Relaxed surfaces of Cu24AsS2Se9 (P1)

Miller indices refer to the conventional cell with roughly a = 7.0 Å, b = 6.9 Å, c = 14.3 Å, alpha = 84.8°, beta = 93.1°, gamma = 120.9°. A slab's termination, or an adsorbate's site, needn't be the most stable one. Unless it was free, the lattice is the bulk crystal's, which may come from another functional.

A (001) slab (1 As, 24 Cu, 2 S and 9 Se atoms), relaxed in RPBE with the first 13 atoms held:
36
Lattice="7.0237 0 0 3.3623 6.1854 0 0 0 26.6585" pbc="T T F"
Cu 1.287 0.882 10.993
Cu 8.219 5.1 11.208
S 6.018 0.983 11.393
S 5.872 5.103 11.416
As 2.333 3.005 11.735
Cu 4.838 2.911 12.043
Cu 3.205 2.953 14.128
Se 5.629 3.005 14.556
Se 2.045 0.85 14.854
Se 9.017 4.978 14.962
Cu 6.719 1.015 15.433
Cu 6.684 5.059 15.599
Cu 4.175 1.371 16.039
Se 3.455 5.395 7.264
Cu 8.106 5.313 7.43
Se 3.511 1.169 7.528
Se 6.937 3.234 7.511
Cu 4.51 3.388 7.986
Cu 1.187 1.223 8.131
Cu 8.769 3.553 9.248
Cu 6.266 5.511 9.219
Cu 6.182 0.113 9.302
Cu 6.307 2.703 9.824
Cu 3.534 1.821 9.899
Cu 3.916 4.44 10.292
Cu 4.238 4.097 16.391
Cu 8.649 3.001 16.522
Cu 1.879 0.344 17.224
Cu 8.85 5.73 17.209
Cu 6.055 2.467 17.449
Cu 3.525 2.393 18.344
Cu 6.905 4.69 18.453
Se 4.544 4.655 18.766
Se 8.176 2.65 18.931
Cu 7.022 0.575 18.967
Se 4.661 0.508 19.277

A (001) slab (1 As, 24 Cu, 2 S and 9 Se atoms), relaxed in RPBE with the first 18 atoms held:
36
Lattice="7.0237 0 0 3.3623 6.1854 0 0 0 26.6585" pbc="T T F"
Se 4.661 0.508 6.132
Cu 7.022 0.575 6.441
Se 8.176 2.65 6.478
Se 4.544 4.655 6.642
Cu 6.905 4.69 6.955
Cu 3.525 2.393 7.064
Cu 6.055 2.467 7.96
Cu 1.879 0.344 8.184
Cu 8.85 5.73 8.2
Cu 8.649 3.001 8.886
Cu 4.238 4.097 9.017
Cu 4.175 1.371 9.369
Cu 6.684 5.059 9.809
Cu 6.719 1.015 9.975
Se 9.017 4.978 10.446
Se 2.045 0.85 10.555
Se 5.629 3.005 10.852
Cu 3.205 2.953 11.28
Cu 4.846 2.869 13.366
As 2.362 2.986 13.709
S 5.872 5.096 13.939
S 6.039 0.953 13.975
Cu 8.192 5.099 14.197
Cu 1.31 0.873 14.443
Cu 3.969 4.41 15.131
Cu 3.572 1.78 15.521
Cu 6.337 2.653 15.571
Cu 6.201 0.08 16.075
Cu 8.79 3.528 16.137
Cu 6.286 5.473 16.155
Cu 1.213 1.185 17.252
Cu 4.548 3.34 17.426
Se 3.533 1.129 17.884
Se 6.97 3.195 17.883
Cu 8.129 5.281 17.952
Se 3.481 5.356 18.113

A (001) slab with H added as an adsorbate (1 As, 24 Cu, 1 H, 2 S and 9 Se atoms), relaxed in RPBE with the first 18 atoms held:
37
Lattice="7.0237 0 0 3.3623 6.1854 0 0 0 26.6585" pbc="T T F"
Se 4.661 0.508 6.132
Cu 7.022 0.575 6.441
Se 8.176 2.65 6.478
Se 4.544 4.655 6.642
Cu 6.905 4.69 6.955
Cu 3.525 2.393 7.064
Cu 6.055 2.467 7.96
Cu 1.879 0.344 8.184
Cu 8.85 5.73 8.2
Cu 8.649 3.001 8.886
Cu 4.238 4.097 9.017
Cu 4.175 1.371 9.369
Cu 6.684 5.059 9.809
Cu 6.719 1.015 9.975
Se 9.017 4.978 10.446
Se 2.045 0.85 10.555
Se 5.629 3.005 10.852
Cu 3.205 2.953 11.28
Cu 4.887 2.933 13.33
As 2.365 3.03 13.696
S 5.92 5.163 13.931
S 6.09 1.017 14.016
Cu 8.249 5.149 14.203
Cu 1.34 0.928 14.494
Cu 3.947 4.481 15.078
Cu 3.441 1.883 15.622
Cu 6.428 2.671 15.672
H 4.706 3.053 15.829
Cu 6.221 0.104 16.123
Cu 6.349 5.583 16.149
Cu 8.74 3.685 16.216
Cu 1.19 1.28 17.299
Cu 4.54 3.448 17.476
Se 3.474 1.21 18.005
Se 6.964 3.288 18.006
Cu 8.098 5.39 18.043
Se 3.451 5.451 18.209

A (001) slab with H added as an adsorbate (1 As, 24 Cu, 1 H, 2 S and 9 Se atoms), relaxed in RPBE with the first 18 atoms held:
37
Lattice="7.0237 0 0 3.3623 6.1854 0 0 0 26.6585" pbc="T T F"
Se 3.455 5.395 6.014
Cu 8.106 5.313 6.18
Se 3.511 1.169 6.278
Se 6.937 3.234 6.261
Cu 4.51 3.388 6.736
Cu 1.187 1.223 6.881
Cu 8.769 3.553 7.998
Cu 6.266 5.511 7.969
Cu 6.182 0.113 8.052
Cu 3.534 1.821 8.649
Cu 6.307 2.703 8.574
Cu 3.916 4.44 9.042
Cu 1.287 0.882 9.743
Cu 8.219 5.1 9.958
S 6.018 0.983 10.143
S 5.872 5.103 10.166
As 2.333 3.005 10.485
Cu 4.838 2.911 10.793
Cu 3.142 2.651 12.768
Se 5.391 3.253 13.231
Se 1.587 1.339 14.266
Se 8.427 5.555 14.457
Cu 6.103 1.598 14.85
Cu 5.569 5.172 14.777
Cu 2.715 3.317 15.207
H 4.144 4.331 15.523
Cu 3.699 0.914 15.961
Cu 7.543 4.474 16.336
Cu 3.143 5.574 16.283
Cu 1.027 1.811 16.639
Cu 4.915 3.342 16.653
Cu 5.764 1.211 17.746
Cu 5.534 5.645 17.662
Cu 2.4 3.561 17.981
Se 3.427 1.426 18.339
Se 6.848 3.397 18.285
Se 3.37 5.615 18.742

A (001) slab with H added as an adsorbate (1 As, 24 Cu, 1 H, 2 S and 9 Se atoms), relaxed in RPBE with the first 18 atoms held:
37
Lattice="7.0237 0 0 3.3623 6.1854 0 0 0 26.6585" pbc="T T F"
Se 3.455 5.395 6.014
Cu 8.106 5.313 6.18
Se 3.511 1.169 6.278
Se 6.937 3.234 6.261
Cu 4.51 3.388 6.736
Cu 1.187 1.223 6.881
Cu 8.769 3.553 7.998
Cu 6.266 5.511 7.969
Cu 6.182 0.113 8.052
Cu 3.534 1.821 8.649
Cu 6.307 2.703 8.574
Cu 3.916 4.44 9.042
Cu 1.287 0.882 9.743
Cu 8.219 5.1 9.958
S 6.018 0.983 10.143
S 5.872 5.103 10.166
As 2.333 3.005 10.485
Cu 4.838 2.911 10.793
Cu 3.204 2.858 12.706
Se 5.141 3.514 14.002
Se 1.599 1.554 14.105
Se 8.572 5.657 14.599
Cu 5.833 5.65 15.017
Cu 6.417 1.731 15.123
Cu 2.925 3.399 15.191
Cu 4.262 0.869 16.3
Cu 7.729 4.246 16.303
Cu 3.427 5.671 16.273
Cu 5.102 3.449 16.544
Cu 1.659 1.649 16.568
Cu 5.622 5.632 17.65
Cu 6.238 1.326 17.89
Cu 2.733 3.777 17.878
Se 3.336 1.503 18.398
Se 6.79 3.605 18.366
Se 9.841 5.648 19.398
H 4.297 5.723 19.61

A (001) slab (1 As, 24 Cu, 2 S and 9 Se atoms), relaxed in RPBE with the first 18 atoms held:
36
Lattice="7.0237 0 0 3.3623 6.1854 0 0 0 26.6585" pbc="T T F"
Se 3.455 5.395 6.014
Cu 8.106 5.313 6.18
Se 3.511 1.169 6.278
Se 6.937 3.234 6.261
Cu 4.51 3.388 6.736
Cu 1.187 1.223 6.881
Cu 8.769 3.553 7.998
Cu 6.266 5.511 7.969
Cu 6.182 0.113 8.052
Cu 3.534 1.821 8.649
Cu 6.307 2.703 8.574
Cu 3.916 4.44 9.042
Cu 1.287 0.882 9.743
Cu 8.219 5.1 9.958
S 6.018 0.983 10.143
S 5.872 5.103 10.166
As 2.333 3.005 10.485
Cu 4.838 2.911 10.793
Cu 3.198 2.934 12.715
Se 1.539 1.688 14.147
Se 5.065 3.715 14.086
Se 8.569 5.775 14.522
Cu 6.363 1.951 15.115
Cu 2.799 3.6 15.15
Cu 5.699 5.813 15.103
Cu 4.246 0.962 16.211
Cu 7.563 4.393 16.219
Cu 10.207 5.883 16.326
Cu 1.639 1.785 16.621
Cu 4.924 3.626 16.643
Cu 5.861 5.833 17.822
Cu 6.179 1.716 17.907
Cu 2.489 3.922 17.936
Se 3.654 1.851 18.317
Se 7.095 3.844 18.477
Se 3.624 5.926 18.684

A (001) slab with CO added as an adsorbate (1 As, 1 C, 24 Cu, 1 O, 2 S and 9 Se atoms), relaxed in RPBE with the first 18 atoms held:
38
Lattice="7.0237 0 0 3.3623 6.1854 0 0 0 26.6585" pbc="T T F"
Se 4.661 0.508 6.132
Cu 7.022 0.575 6.441
Se 8.176 2.65 6.478
Se 4.544 4.655 6.642
Cu 6.905 4.69 6.955
Cu 3.525 2.393 7.064
Cu 6.055 2.467 7.96
Cu 1.879 0.344 8.184
Cu 8.85 5.73 8.2
Cu 8.649 3.001 8.886
Cu 4.238 4.097 9.017
Cu 4.175 1.371 9.369
Cu 6.684 5.059 9.809
Cu 6.719 1.015 9.975
Se 9.017 4.978 10.446
Se 2.045 0.85 10.555
Se 5.629 3.005 10.852
Cu 3.205 2.953 11.28
Cu 4.807 2.932 13.54
As 2.332 3.026 13.681
S 5.971 0.955 13.995
S 5.814 5.05 13.984
Cu 1.26 0.854 14.205
Cu 8.169 5.062 14.217
Cu 3.824 4.637 15.256
Cu 3.336 1.787 15.49
Cu 6.661 2.642 15.462
Cu 6.411 5.297 16.212
Cu 5.563 0.358 16.255
Cu 8.81 3.735 16.373
Cu 1.208 1.073 16.943
Cu 4.722 3.139 17.216
Se 3.551 1.023 17.813
Se 3.532 5.194 17.753
Se 7.019 3.013 17.919
Cu 8.158 5.156 18.552
C 8.219 5.258 20.409
O 8.274 5.332 21.554

A (001) slab with CO added as an adsorbate (1 As, 1 C, 24 Cu, 1 O, 2 S and 9 Se atoms), relaxed in RPBE with the first 18 atoms held:
38
Lattice="7.0237 0 0 3.3623 6.1854 0 0 0 26.6585" pbc="T T F"
Se 3.455 5.395 6.014
Cu 8.106 5.313 6.18
Se 3.511 1.169 6.278
Se 6.937 3.234 6.261
Cu 4.51 3.388 6.736
Cu 1.187 1.223 6.881
Cu 8.769 3.553 7.998
Cu 6.266 5.511 7.969
Cu 6.182 0.113 8.052
Cu 3.534 1.821 8.649
Cu 6.307 2.703 8.574
Cu 3.916 4.44 9.042
Cu 1.287 0.882 9.743
Cu 8.219 5.1 9.958
S 6.018 0.983 10.143
S 5.872 5.103 10.166
As 2.333 3.005 10.485
Cu 4.838 2.911 10.793
Cu 3.325 3.038 12.986
Se 5.729 3.021 13.215
Se 9.058 5.027 13.692
Se 2.128 1.021 13.803
Cu 6.782 1.017 14.134
Cu 6.615 5.052 14.159
Cu 4.091 4.959 15.218
Cu 4.766 2.2 15.263
Cu 8.577 3.017 15.319
Cu 8.546 5.702 15.962
Cu 2.726 0.634 16.135
Cu 6.246 3.988 16.461
Cu 7.099 1.306 16.741
Cu 3.436 3.34 17.14
Se 4.754 1.297 17.597
Se 4.542 5.442 17.69
Se 8.16 3.238 17.842
Cu 6.974 5.389 18.474
C 7.007 5.549 20.319
O 7.043 5.631 21.464
